Relaxed surfaces of KNi4Ge4Sc16Te16 (P-6m2)

Miller indices refer to the conventional cell with roughly a = 8.1 Å, c = 18.7 Å. A slab's termination, or an adsorbate's site, needn't be the most stable one. Unless it was free, the lattice is the bulk crystal's, which may come from another functional.

A (11-20) slab (12 Ge, 3 K, 12 Ni, 48 Sc and 48 Te atoms), relaxed in r2SCAN+rVV10 with the first 41 atoms held:
123
Lattice="14.0958 0 0 0 18.8471 0 0 0 25.761" pbc="T T F"
Te 8.239 6.95 11.849
Te 8.239 11.897 11.849
Ni 3.524 0 11.877
Ge 5.873 0 11.878
Ni 10.572 0 11.878
Ge 12.921 0 11.877
Sc 1.173 1.596 11.874
Sc 8.221 1.596 11.881
Te 3.526 3.493 11.873
Te 10.574 3.493 11.882
Sc 5.866 5.379 11.865
Sc 12.914 5.379 11.89
Te 1.191 6.95 11.906
Te 1.191 11.897 11.906
Sc 5.866 13.468 11.865
Sc 12.914 13.468 11.89
Te 3.526 15.354 11.873
Te 10.574 15.354 11.882
Sc 1.173 17.251 11.874
Sc 8.221 17.251 11.881
Ni -0.001 0 13.912
Ge 2.349 0 13.912
Ni 7.048 0 13.912
Ge 9.397 0 13.912
Sc 4.703 1.596 13.912
Sc 11.747 1.592 13.912
Te 7.048 3.507 13.912
Te 14.091 3.493 13.912
Sc 2.349 5.334 13.912
Sc 9.412 5.379 13.912
Te 4.666 6.95 13.912
Te 11.747 6.988 13.912
K 7.048 9.424 13.912
Te 4.666 11.897 13.912
Te 11.747 11.86 13.912
Sc 2.349 13.513 13.912
Sc 9.412 13.468 13.912
Te 7.048 15.341 13.912
Te 14.091 15.354 13.912
Sc 4.703 17.251 13.912
Sc 11.747 17.256 13.912
Te 8.004 6.441 7.315
Te 8.004 12.406 7.315
Te 0.976 6.525 7.391
Te 0.976 12.322 7.391
Te 3.546 3.401 7.659
Te 10.623 3.412 7.66
Te 3.546 15.446 7.659
Te 10.623 15.435 7.66
Ge 6.109 0 7.758
Ge 13.148 0 7.76
Ni 3.738 0 8.002
Ni 10.779 0 8
Sc 1.274 1.586 8.088
Sc 8.334 1.588 8.077
Sc 5.711 5.236 8.075
Sc 12.771 5.251 8.1
Sc 5.711 13.611 8.075
Sc 12.771 13.596 8.1
Sc 1.274 17.261 8.088
Sc 8.334 17.259 8.077
K 0.292 9.424 9.413
Sc 9.276 5.404 9.576
Sc 9.276 13.443 9.576
Sc 4.761 1.606 9.744
Sc 11.811 1.609 9.749
Sc 2.269 5.389 9.654
Sc 2.269 13.458 9.654
Sc 4.761 17.241 9.744
Sc 11.811 17.238 9.749
Te 4.607 7.024 9.824
Te 11.633 7.027 9.84
Te 4.607 11.823 9.824
Te 11.633 11.82 9.84
Ni 0.073 0 9.921
Ge 2.41 0 9.918
Ni 7.123 0 9.921
Ge 9.457 0 9.919
Te 0.005 3.517 9.885
Te 7.054 3.507 9.877
Te 0.005 15.33 9.885
Te 7.054 15.34 9.877
Ni 3.6 0 15.868
Ge 5.934 0 15.872
Ni 10.645 0 15.869
Ge 12.981 0 15.87
Te 3.533 3.496 15.916
Te 10.584 3.506 15.905
Te 10.584 15.341 15.905
Te 3.533 15.351 15.916
Sc 1.237 1.605 16.043
Sc 8.285 1.608 16.039
Te 1.083 7.006 15.955
Te 8.152 6.997 16.032
Te 1.083 11.841 15.955
Te 8.152 11.85 16.032
Sc 1.237 17.243 16.043
Sc 8.285 17.24 16.039
Sc 12.853 5.369 16.141
Sc 12.853 13.478 16.141
Sc 5.748 5.395 16.187
Sc 5.748 13.452 16.187
K 11.078 9.424 16.536
Sc 4.809 1.582 17.718
Sc 11.852 1.581 17.706
Sc 2.192 5.232 17.71
Sc 9.276 5.187 17.738
Sc 2.192 13.615 17.71
Sc 9.276 13.66 17.738
Sc 4.809 17.265 17.718
Sc 11.852 17.266 17.706
Ni 0.211 0 17.789
Ni 7.254 0 17.792
Ge 2.582 0 18.03
Ge 9.625 0 18.031
Te 0.035 3.389 18.134
Te 7.091 3.402 18.136
Te 7.091 15.445 18.136
Te 0.035 15.458 18.134
Te 4.488 6.453 18.446
Te 4.488 12.394 18.446
Te 11.573 6.459 18.452
Te 11.573 12.388 18.452

A (11-21) slab (12 Ge, 3 K, 12 Ni, 48 Sc and 48 Te atoms), relaxed in r2SCAN+rVV10 with the first 49 atoms held:
123
Lattice="14.0958 0 0 7.0479 19.2814 0 0 0 28.4727" pbc="T T F"
Te 14.091 0.838 12
Te 7.048 0.851 12.003
Sc 5.866 11.021 12.104
Sc 12.914 11.015 12.129
Sc 2.349 2.638 12.389
Sc 9.412 2.682 12.398
Te 10.574 12.861 12.519
Te 17.622 12.863 12.511
Te 4.666 4.218 12.73
Te 11.747 4.254 12.738
Sc 8.221 14.715 12.918
Sc 15.269 14.717 12.912
K 7.048 6.635 13.252
Ni 10.572 16.276 13.252
Ge 12.921 16.276 13.252
Ni 17.62 16.276 13.251
Ge 19.969 16.276 13.252
Sc 8.221 17.835 13.592
Sc 15.269 17.836 13.585
Te 11.747 9.016 13.766
Te 4.666 9.053 13.774
Te 3.526 0.407 13.993
Te 10.574 0.409 13.985
Sc 9.412 10.589 14.105
Sc 16.445 10.632 14.115
Sc 5.866 2.249 14.399
Sc 12.914 2.255 14.375
Te 7.048 12.419 14.501
Te 14.091 12.432 14.504
Te 8.239 3.782 14.746
Te 15.287 3.794 14.691
Sc 11.747 14.291 14.905
Sc 18.798 14.287 14.904
Ni 7.048 15.846 15.241
Ge 9.397 15.846 15.241
Ni 14.095 15.846 15.241
Ge 16.445 15.846 15.241
Sc 11.747 17.402 15.576
Sc 18.798 17.406 15.577
Te 15.287 8.629 15.735
Te 8.239 8.617 15.79
Te 7.048 19.274 15.981
Te 14.091 19.26 15.978
Sc 5.866 10.157 16.107
Sc 12.914 10.162 16.082
Sc 2.364 1.823 16.376
Sc 9.397 1.779 16.366
Te 10.574 12.004 16.488
Te 17.622 12.002 16.497
Te 8.084 11.303 7.336
Te 15.117 10.945 7.449
Sc 12.81 12.044 8.416
Sc 5.742 12.127 8.399
Te 10.735 14.064 8.38
Te 17.71 14.075 8.363
K 14.476 7.654 9.05
Sc 8.293 15.471 9.202
Sc 15.319 15.495 9.233
Ge 13.147 17.207 9.235
Ge 20.202 17.187 9.228
Ni 10.831 16.624 9.381
Ni 17.877 16.625 9.379
Te 11.646 9.926 9.705
Te 4.646 9.959 9.666
Sc 9.331 11.63 9.846
Te 3.534 1.272 9.894
Te 10.565 1.28 9.889
Sc 16.42 11.605 9.892
Sc 8.325 18.612 9.869
Sc 15.367 18.625 9.876
Te 15.105 4.304 10.285
Te 8.083 4.381 10.455
Sc 5.795 2.92 10.606
Sc 12.812 2.899 10.609
Te 14.115 13.246 10.583
Te 7.056 13.273 10.603
Sc 11.851 15.091 10.983
Sc 18.882 15.096 10.978
Ni 7.137 16.579 11.315
Ni 14.182 16.597 11.32
Ge 9.482 16.724 11.312
Ge 16.531 16.741 11.316
Sc 11.804 18.296 11.398
Sc 18.855 18.293 11.387
Te 8.276 9.592 11.657
Te 15.333 9.59 11.708
K 12.712 6.208 15.676
Te 4.754 3.253 16.832
Te 11.801 3.169 16.874
Sc 8.281 13.821 17.09
Sc 15.332 13.821 17.095
Ge 5.956 15.389 17.182
Ge 13.005 15.391 17.181
Ni 10.66 15.527 17.171
Ni 17.709 15.531 17.174
Sc 8.311 17.023 17.504
Sc 15.358 17.018 17.508
Sc 9.322 9.939 17.909
Sc 16.352 9.926 17.901
Te 10.591 18.846 17.882
Te 17.641 18.827 17.891
Te 11.635 8.532 18.116
Te 4.568 8.564 18.11
Sc 5.823 1.237 18.627
Te 7.069 11.575 18.603
Te 14.096 11.578 18.594
Sc 11.857 13.499 18.619
Sc 18.905 13.492 18.622
Sc 12.895 1.163 18.685
Te 1.121 2.83 18.828
Te 8.184 2.829 18.812
Ni 7.31 15.476 19.108
Ni 14.356 15.481 19.111
Ge 9.632 14.916 19.251
Ge 16.68 14.912 19.253
Sc 11.802 16.642 19.288
Sc 18.857 16.63 19.302
Sc 2.245 0.692 20.107
Sc 9.27 0.679 20.102
Te 7.21 17.976 20.138
Te 14.238 17.98 20.132
Te 11.622 1.449 21.183
Te 4.592 1.505 21.153

A (20-21) slab (16 Ge, 4 K, 16 Ni, 64 Sc and 64 Te atoms), relaxed in r2SCAN+rVV10 with the first 94 atoms held:
164
Lattice="8.1382 0 0 4.0691 38.3475 0 0 0 31.88" pbc="T T F"
Sc 2.038 15.878 12.107
Sc 6.1 15.878 12.107
Sc 4.069 35.056 12.106
Sc 8.138 35.052 12.102
Sc 2.022 3.775 12.24
Sc 6.116 3.775 12.24
Sc 8.138 22.906 12.224
Sc 4.069 22.952 12.218
Sc 2.038 19.015 12.694
Sc 6.1 19.015 12.694
Sc 4.069 38.185 12.691
Sc 8.138 38.19 12.688
Te 4.069 13.784 12.909
Te 8.138 13.797 12.916
Te 6.099 32.972 12.909
Te 10.177 32.972 12.909
Ni 4.069 17.231 13.553
Ni 8.138 17.231 13.554
Ni 6.103 36.405 13.553
Ni 10.173 36.405 13.553
Te 4.069 5.099 13.708
Te 8.138 5.141 13.683
Sc 2.022 11.726 13.727
Sc 6.116 11.726 13.727
Te 6.132 24.282 13.66
Te 10.145 24.282 13.66
Sc 4.069 30.904 13.705
Sc 8.138 30.945 13.728
Te 2.03 1.491 14.193
Te 6.108 1.491 14.193
Te 4.069 20.678 14.198
Te 8.138 20.663 14.2
Te 8.138 9.93 14.578
Te 4.069 9.961 14.617
Te 6.132 29.144 14.569
Te 10.145 29.144 14.569
Ge 2.035 17.015 14.708
Ge 6.103 17.015 14.708
Ge 4.069 36.189 14.708
Ge 8.138 36.189 14.708
K 4.069 26.494 15.285
Sc 4.069 15.231 15.565
Sc 8.138 15.234 15.57
Sc 6.1 34.404 15.571
Sc 10.176 34.404 15.571
Sc 4.069 3.085 15.688
Sc 8.138 3.131 15.682
Sc 6.116 22.301 15.704
Sc 10.16 22.301 15.704
Sc 4.069 18.368 16.152
Sc 8.138 18.363 16.155
Sc 6.1 37.541 16.158
Sc 10.176 37.541 16.158
Te 2.03 13.15 16.373
Te 6.108 13.15 16.373
Te 4.069 32.31 16.373
Te 8.138 32.323 16.38
Ni 2.034 16.583 17.017
Ni 6.104 16.583 17.017
Ni 4.069 35.757 17.017
Ni 8.138 35.757 17.018
Te 2.063 4.46 17.124
Te 6.075 4.46 17.124
Te 8.138 23.668 17.147
Sc 4.069 11.124 17.192
Sc 8.138 11.083 17.169
Te 4.069 23.625 17.172
Sc 6.116 30.252 17.191
Sc 10.16 30.252 17.191
Te 4.069 0.842 17.664
Te 8.138 0.856 17.662
Te 6.108 20.017 17.657
Te 10.168 20.017 17.657
Te 2.063 9.322 18.033
Te 6.075 9.322 18.033
Te 8.138 28.456 18.042
Te 4.069 28.487 18.081
Ge 4.069 16.367 18.172
Ge 8.138 16.367 18.172
Ge 6.103 35.541 18.172
Ge 10.173 35.541 18.172
K 8.138 6.672 18.749
Sc 2.031 14.582 19.035
Sc 6.107 14.582 19.035
Sc 4.069 33.757 19.029
Sc 8.138 33.761 19.034
Sc 8.138 21.657 19.146
Sc 2.047 2.479 19.168
Sc 6.091 2.479 19.168
Sc 4.069 21.611 19.152
Sc 2.031 17.72 19.622
Sc 6.107 17.72 19.622
Sc 4.069 36.894 19.616
Sc 8.138 36.89 19.619
Ge 2.034 18.403 7.935
Ge 6.104 18.403 7.935
Ge 4.069 37.612 7.942
Ge 8.138 37.609 7.94
Sc 4.069 16.645 8.7
Sc 8.138 16.645 8.702
Sc 6.1 35.84 8.692
Sc 10.176 35.84 8.692
Te 2.035 14.458 9.228
Te 6.103 14.458 9.228
Te 4.069 33.654 9.229
Te 8.138 33.657 9.229
Sc 4.069 19.701 9.345
Sc 8.138 19.701 9.347
Sc 2.04 0.551 9.36
Sc 6.098 0.551 9.36
Ni 2.034 17.903 10.227
Ni 6.104 17.903 10.227
Ni 4.069 37.096 10.229
Ni 8.138 37.098 10.228
Sc 4.069 12.687 10.359
Sc 8.138 12.699 10.363
Sc 6.107 31.851 10.358
Sc 10.17 31.851 10.358
Te 4.069 2.489 10.566
Te 8.138 2.458 10.577
Te 6.1 21.596 10.582
Te 10.177 21.596 10.582
Te 2.021 10.763 10.921
Te 6.117 10.763 10.921
Te 4.069 29.959 10.942
Te 8.138 29.968 10.961
Ge 4.069 17.667 11.308
Ge 8.138 17.668 11.31
Ge 6.104 36.845 11.307
Ge 10.172 36.845 11.307
K 4.069 8.097 11.861
Te 6.101 31.782 19.904
Te 10.175 31.782 19.904
Te 4.069 12.766 20.095
Te 8.138 12.795 20.219
Ni 8.138 15.538 20.295
Ni 4.069 15.552 20.292
Ni 6.102 35.457 20.431
Ni 10.175 35.457 20.431
Te 6.083 22.967 20.592
Te 10.193 22.967 20.592
Sc 8.138 29.608 20.643
Sc 2.03 10.491 20.68
Sc 6.108 10.491 20.68
Sc 4.069 29.601 20.688
Te 4.069 3.511 20.798
Te 8.138 3.523 20.789
Te 4.069 19.223 21.094
Te 8.138 19.213 21.153
Te 6.102 37.858 21.465
Te 10.174 37.858 21.465
Te 8.138 8.955 21.695
Te 4.069 9.227 21.969
Te 6.112 28.28 21.954
Te 10.165 28.28 21.954
Sc 6.113 20.97 22.63
Sc 10.164 20.97 22.63
K 8.138 25.307 22.563
Sc 4.069 1.411 22.793
Sc 8.138 1.418 22.796
Te 8.138 21.976 24.19
Te 2.034 2.168 24.428
Te 6.104 2.168 24.428
Te 4.069 21.479 24.365

A (21-30) slab (16 Ge, 4 K, 16 Ni, 64 Sc and 64 Te atoms), relaxed in r2SCAN+rVV10 with the first 75 atoms held:
164
Lattice="18.8471 0 0 0 21.5318 0 0 0 27.9916" pbc="T T F"
Ge 0 5.383 11.776
Sc 5.379 5.368 11.779
Sc 13.468 5.368 11.779
Ge 0 16.149 11.776
Sc 5.379 16.154 11.762
Sc 13.468 16.154 11.762
Sc 1.592 3.076 12.22
Te 6.988 3.076 12.22
Te 11.86 3.076 12.22
Sc 17.256 3.076 12.22
Sc 1.596 13.844 12.223
Te 6.95 13.82 12.195
Te 11.897 13.82 12.195
Sc 17.251 13.844 12.223
Ni 0 0.77 12.664
Te 3.493 0.774 12.663
Te 15.354 0.774 12.663
Ni 0 11.535 12.665
Te 3.493 11.533 12.669
Te 15.354 11.533 12.669
Ge 0 9.228 13.108
Sc 5.379 9.238 13.119
Sc 13.468 9.238 13.119
Ge 0 19.994 13.108
Sc 5.334 19.994 13.108
Sc 13.513 19.994 13.108
Sc 1.596 6.922 13.548
Sc 17.251 6.922 13.548
Te 6.95 17.719 13.546
Te 11.897 17.719 13.546
Te 6.95 6.91 13.583
Te 11.897 6.91 13.583
Sc 1.596 17.683 13.553
Sc 17.251 17.683 13.553
Ni 0 4.614 13.995
Te 3.493 4.611 13.992
Te 15.354 4.611 13.992
Ni 0 15.38 13.996
Te 3.507 15.38 13.996
K 9.424 15.38 13.996
Te 15.341 15.38 13.996
Ge 0 2.307 14.44
Sc 5.379 2.312 14.426
Sc 13.468 2.312 14.426
Ge 0 13.073 14.44
Sc 5.379 13.058 14.443
Sc 13.468 13.058 14.443
Sc 1.596 0.003 14.887
Sc 17.251 0.003 14.887
Sc 1.592 10.766 14.884
Te 6.988 10.766 14.884
Te 11.86 10.766 14.884
Sc 17.256 10.766 14.884
Te 6.95 21.51 14.859
Te 11.897 21.51 14.859
Ni 0 8.46 15.328
Te 3.493 8.464 15.327
Te 15.354 8.464 15.327
Ni 0 19.225 15.328
Te 3.493 19.223 15.333
Te 15.354 19.223 15.333
Ge 0 6.152 15.772
Sc 5.334 6.152 15.772
Sc 13.513 6.152 15.772
Ge 0 16.918 15.772
Sc 5.379 16.927 15.783
Sc 13.468 16.927 15.783
Sc 1.596 3.841 16.217
Sc 17.251 3.841 16.217
Te 6.95 3.877 16.21
Te 11.897 3.877 16.21
Sc 1.596 14.612 16.212
Te 6.95 14.6 16.247
Te 11.897 14.6 16.247
Sc 17.251 14.612 16.212
Ge 0 15.222 7.856
Te 3.514 10.813 8.518
Te 15.333 10.813 8.518
Sc 1.631 13.185 8.575
Sc 17.216 13.185 8.575
Ni 0 10.586 8.903
Ge 0 8.224 9.052
Ge 0 19.136 9.139
Te 6.515 6.262 9.247
Te 12.332 6.262 9.247
Sc 5.246 8.653 9.407
Sc 13.601 8.653 9.407
Sc 1.551 16.895 9.578
Sc 17.296 16.895 9.578
Sc 1.599 6.105 9.786
Sc 17.248 6.105 9.786
Te 3.756 14.742 9.778
Te 15.091 14.742 9.778
Te 3.425 3.804 9.925
Te 15.422 3.804 9.925
Ni 0 14.568 10.144
Ni 0 3.761 10.182
Ge 0 1.431 10.441
Ge 0 12.267 10.519
Sc 5.115 12.302 10.549
Sc 13.732 12.302 10.549
Te 6.421 20.786 10.561
Te 12.426 20.786 10.561
Sc 5.226 1.669 10.672
Sc 13.621 1.669 10.672
Sc 1.598 9.918 10.768
Sc 17.249 9.918 10.768
Te 7.007 10.181 10.855
Te 11.84 10.181 10.855
Sc 1.555 20.638 10.882
Sc 17.292 20.638 10.882
K 9.424 7.359 10.976
Te 3.501 18.379 11.29
Te 15.346 18.379 11.29
Ni 0 7.676 11.382
Te 3.499 7.694 11.388
Te 15.348 7.694 11.388
Ni 0 18.427 11.407
Ni 0 1.342 16.532
Ni 0 12.221 16.58
Te 3.492 12.293 16.585
Te 15.355 12.293 16.585
Te 3.455 1.561 16.692
Te 15.392 1.561 16.692
Ge 0 9.924 17.059
Sc 5.464 20.841 17.134
Sc 13.383 20.841 17.134
Ge 0 20.628 17.229
K 9.424 1.22 17.342
Sc 5.296 10.074 17.311
Sc 13.551 10.074 17.311
Sc 1.604 18.387 17.3
Sc 17.244 18.387 17.3
Sc 1.701 7.708 17.459
Sc 17.146 7.708 17.459
K 9.424 10.718 17.613
Te 6.876 7.731 17.668
Te 11.972 7.731 17.668
Te 6.676 18.434 17.686
Te 12.171 18.434 17.686
Ni 0 15.868 17.827
Te 3.288 5.291 18.016
Te 15.559 5.291 18.016
Ni 0 6.065 18.11
Te 3.352 16.141 18.101
Te 15.495 16.141 18.101
Sc 5.146 13.927 18.17
Sc 13.701 13.927 18.17
Sc 5.378 3.125 18.47
Sc 13.47 3.125 18.47
Ge 0 13.614 18.494
Sc 1.603 11.399 18.595
Sc 17.244 11.399 18.595
Ni 0 8.586 18.969
Te 6.472 0.736 19.271
Te 12.375 0.736 19.271
Te 6.397 11.778 19.296
Te 12.45 11.778 19.296
Sc 5.008 6.858 19.541
Sc 13.839 6.858 19.541
Te 3.26 9.186 19.512
Te 15.587 9.186 19.512
Te 6.151 4.706 20.665
Te 12.696 4.706 20.665

A (30-31) slab (20 Ge, 5 K, 20 Ni, 80 Sc and 80 Te atoms), relaxed in r2SCAN+rVV10 with the first 128 atoms held:
205
Lattice="8.1382 0 0 4.0691 56.979 0 0 0 31.6054" pbc="T T F"
Sc 6.107 54.669 12.247
Sc 10.169 54.669 12.247
Ni 2.035 18.267 12.442
Ni 6.103 18.267 12.442
Ge 6.104 37.26 12.443
Ge 10.173 37.26 12.443
K 8.138 46.756 12.443
Sc 2.038 0.857 12.642
Sc 6.1 0.857 12.642
Te 4.069 30.18 12.744
Te 8.138 30.213 12.781
Sc 4.069 12.785 12.928
Sc 8.138 12.828 12.948
Te 2.039 21.733 12.872
Te 6.099 21.733 12.872
Sc 6.091 42.596 13.115
Sc 10.186 42.596 13.115
Te 4.069 52.641 13.181
Te 8.138 52.628 13.175
Te 2.006 6.172 13.286
Te 6.132 6.172 13.286
Sc 4.069 35.535 13.411
Sc 8.138 35.531 13.407
Ge 4.069 18.121 13.609
Ge 8.138 18.121 13.608
Ni 4.069 56.107 13.609
Ni 8.138 56.107 13.608
Sc 4.069 38.694 13.805
Sc 8.138 38.698 13.802
Te 2.006 11.081 13.898
Te 6.132 11.081 13.898
Te 4.069 2.608 14.042
Te 8.138 2.593 14.045
Sc 6.091 50.623 14.116
Sc 10.186 50.623 14.116
Sc 8.138 23.415 14.268
Sc 4.069 23.461 14.259
Te 6.099 33.503 14.339
Te 10.177 33.503 14.339
Te 4.069 44.048 14.473
Te 8.138 44.007 14.5
Sc 2.038 16.392 14.579
Sc 6.1 16.392 14.579
K 4.069 8.479 14.774
Ni 6.103 36.969 14.774
Ni 10.173 36.969 14.774
Ge 6.104 55.962 14.774
Ge 10.173 55.962 14.774
Sc 2.038 19.559 14.973
Sc 6.1 19.559 14.973
Te 4.069 48.883 15.075
Te 8.138 48.916 15.112
Te 6.099 40.435 15.203
Te 10.177 40.435 15.203
Sc 4.069 31.488 15.26
Sc 8.138 31.53 15.28
Sc 2.022 4.32 15.447
Sc 6.116 4.32 15.447
Te 4.069 14.351 15.506
Te 8.138 14.364 15.513
Te 2.006 24.875 15.617
Te 6.132 24.875 15.617
Sc 4.069 54.237 15.743
Sc 8.138 54.234 15.738
Ni 4.069 17.831 15.94
Ni 8.138 17.831 15.94
Ge 4.069 36.824 15.94
Ge 8.138 36.824 15.94
Sc 4.069 0.422 16.133
Sc 8.138 0.417 16.136
Te 6.132 29.783 16.229
Te 10.145 29.783 16.229
Sc 2.022 12.347 16.447
Sc 6.116 12.347 16.447
Te 4.069 21.31 16.373
Te 8.138 21.296 16.377
Sc 8.138 42.117 16.599
Sc 4.069 42.163 16.59
Te 6.099 52.206 16.671
Te 10.177 52.206 16.671
Te 4.069 5.731 16.832
Te 8.138 5.772 16.804
Sc 6.1 35.095 16.91
Sc 10.176 35.095 16.91
Ge 2.035 17.685 17.105
Ge 6.103 17.685 17.105
K 4.069 27.182 17.105
Ni 6.103 55.671 17.105
Ni 10.173 55.671 17.105
Sc 6.1 38.262 17.305
Sc 10.176 38.262 17.305
Te 4.069 10.639 17.443
Te 8.138 10.606 17.407
Te 2.03 2.158 17.535
Te 6.108 2.158 17.535
Sc 4.069 50.19 17.591
Sc 8.138 50.233 17.611
Sc 2.022 23.022 17.778
Sc 6.116 23.022 17.778
Te 4.069 33.053 17.837
Te 8.138 33.067 17.844
Te 6.132 43.577 17.949
Te 10.145 43.577 17.949
Sc 4.069 15.957 18.07
Sc 8.138 15.961 18.074
Ni 4.069 36.533 18.271
Ni 8.138 36.533 18.271
Ge 4.069 55.526 18.271
Ge 8.138 55.526 18.271
Sc 4.069 19.124 18.464
Sc 8.138 19.119 18.468
Te 6.132 48.486 18.561
Te 10.145 48.486 18.561
Te 4.069 40.013 18.705
Te 8.138 39.998 18.708
Sc 6.116 31.049 18.778
Sc 10.16 31.049 18.778
Sc 4.069 3.84 18.931
Sc 8.138 3.886 18.922
Te 2.03 13.929 19.002
Te 6.108 13.929 19.002
Te 8.138 24.474 19.135
Te 4.069 24.433 19.163
Sc 6.1 53.797 19.241
Sc 10.176 53.797 19.241
Ni 2.034 17.395 19.436
Ni 6.104 17.395 19.436
K 4.069 45.884 19.436
Ge 6.103 56.901 7.924
Ge 10.173 56.901 7.924
Sc 4.069 55.2 8.805
Sc 8.138 55.199 8.805
Ge 4.069 37.716 9.066
Ge 8.138 37.714 9.067
Sc 4.069 1.305 9.253
Sc 8.138 1.307 9.255
Te 6.102 53.052 9.462
Te 10.174 53.052 9.462
Sc 6.1 35.996 9.967
Sc 10.177 35.996 9.967
Ge 2.034 18.509 10.132
Ge 6.104 18.509 10.132
Ni 6.103 56.556 10.245
Ni 10.173 56.556 10.245
Te 2.039 3.228 10.422
Te 6.099 3.228 10.422
Sc 6.107 39.144 10.368
Sc 10.17 39.144 10.368
Te 4.069 33.819 10.689
Te 8.138 33.824 10.695
Sc 4.069 51.366 10.707
Sc 8.138 51.361 10.702
Sc 4.069 16.818 11.12
Sc 8.138 16.817 11.121
Ge 4.069 56.395 11.344
Ge 8.138 56.395 11.342
Ni 4.069 37.429 11.385
Ni 8.138 37.432 11.387
Te 6.096 49.472 11.382
Te 10.18 49.472 11.382
Sc 4.069 19.929 11.462
Sc 8.138 19.93 11.465
Te 4.069 41.139 11.525
Te 8.138 41.162 11.52
Te 2.038 14.611 11.791
Te 6.1 14.611 11.791
Sc 6.106 32.056 11.957
Sc 10.171 32.056 11.957
Sc 8.138 4.535 12.059
Sc 4.069 4.562 12.073
Sc 2.024 0.115 19.538
Sc 6.114 0.115 19.538
Sc 8.138 11.855 19.947
Te 2.033 20.678 19.874
Te 6.105 20.678 19.874
Te 4.069 29.607 19.921
Sc 4.069 11.855 19.992
Sc 6.097 41.774 20.16
Sc 10.179 41.774 20.16
Te 4.069 51.9 20.222
Te 8.138 51.912 20.166
Te 8.138 29.991 20.277
Te 2.051 5.156 20.386
Te 6.087 5.156 20.386
Ni 4.069 55.803 20.523
Ni 8.138 55.827 20.513
Sc 6.093 49.78 21.113
Sc 10.184 49.78 21.113
Te 4.069 1.364 21.223
Te 8.138 1.295 21.342
Te 2.028 10.609 21.337
Te 6.111 10.609 21.337
Sc 4.069 22.505 21.306
Sc 8.138 22.538 21.277
Te 4.069 42.889 21.627
Te 8.138 42.384 21.861
K 8.138 7.68 22.16
Te 4.069 48.347 22.277
Sc 2.027 3.273 22.546
Sc 6.112 3.273 22.546
Te 8.138 48.805 22.628
Te 2.032 23.208 22.959
Te 6.106 23.208 22.959
Te 8.138 4.417 23.998
Te 4.069 4.01 24.19
